Relaxed crystal structures

Zr3MnCuAs4 (P63mc), relaxed in r2SCAN:
{"group": "P6_3mc", "cell": {"a": 3.914, "c": 25.885}, "sites": [["Zr", "2b", "1/3", "2/3", 0.563], ["Zr", "2b", "1/3", "2/3", 0.1778], ["Zr", "2b", "1/3", "2/3", 0.3058], ["Mn", "2a", 0, 0, 0.4633], ["Cu", "2b", "1/3", "2/3", 0.8974], ["As", "2b", "1/3", "2/3", -0.0013], ["As", "2a", 0, 0, 0.1208], ["As", "2b", "1/3", "2/3", 0.7428], ["As", "2a", 0, 0, 0.3675]]}

Ca2Zr4MnZnAs7 (R3m), relaxed in r2SCAN:
{"group": "R3m", "cell": {"a": 3.977, "c": 70.208}, "sites": [["Ca", "3a", 0, 0, 0.0271], ["Ca", "3a", 0, 0, 0.9242], ["Zr", "3a", 0, 0, 0.7413], ["Zr", "3a", 0, 0, 0.788], ["Zr", "3a", 0, 0, 0.1635], ["Zr", "3a", 0, 0, 0.2101], ["Mn", "3a", 0, 0, 0.3209], ["Zn", "3a", 0, 0, 0.6299], ["As", "3a", 0, 0, 0.6674], ["As", "3a", 0, 0, 0.3869], ["As", "3a", 0, 0, 0.0981], ["As", "3a", 0, 0, 0.4757], ["As", "3a", 0, 0, 0.8534], ["As", "3a", 0, 0, 0.5646], ["As", "3a", 0, 0, 0.2842]]}
